Relaxed structures from a DFT study of gaseous WCl5(NH2); name: amidopentachlorotungsten

They can include metastable forms and fragments. An ion may have rearranged or come apart. Learned potentials proposed many of the starting structures.

The neutral form of WCl5(NH2) (5 Cl, 2 H, 1 N and 1 W atoms, singlet), relaxed in ωB97X-D3(BJ):
9
pbc="F F F"
W -0.36 -0.007 -0.387
Cl -1.933 -0.03 -2.072
Cl -1.961 -1.129 0.823
Cl -0.99 1.969 0.555
Cl 0.659 -1.973 -0.915
Cl 0.947 1.106 -1.918
N 0.958 0.017 1.03
H 1.032 0.755 1.716
H 1.648 -0.708 1.169

The cation of WCl5(NH2) (5 Cl, 2 H, 1 N and 1 W atoms, charge +1, doublet), relaxed in ωB97X-D3(BJ):
9
pbc="F F F"
W 0.212 -0.175 0.726
Cl 0.636 -2.145 -0.28
Cl 0.804 -0.671 2.768
Cl -0.418 1.967 1.018
Cl -1.947 -0.78 0.891
Cl 2.21 0.563 0.008
N -0.394 0.328 -1.353
H -1.348 0.24 -1.708
H 0.247 0.672 -2.07

The anion of WCl5(NH2) (5 Cl, 2 H, 1 N and 1 W atoms, charge -1, doublet), relaxed in ωB97X-D3(BJ):
9
pbc="F F F"
W -0.331 -0.01 -0.36
Cl -1.964 -0.057 -2.132
Cl -1.941 -1.141 0.904
Cl -1.096 2.048 0.482
Cl 0.629 -2.06 -0.991
Cl 1.033 1.112 -1.892
N 0.972 0.029 1.057
H 1.038 0.778 1.733
H 1.659 -0.699 1.199
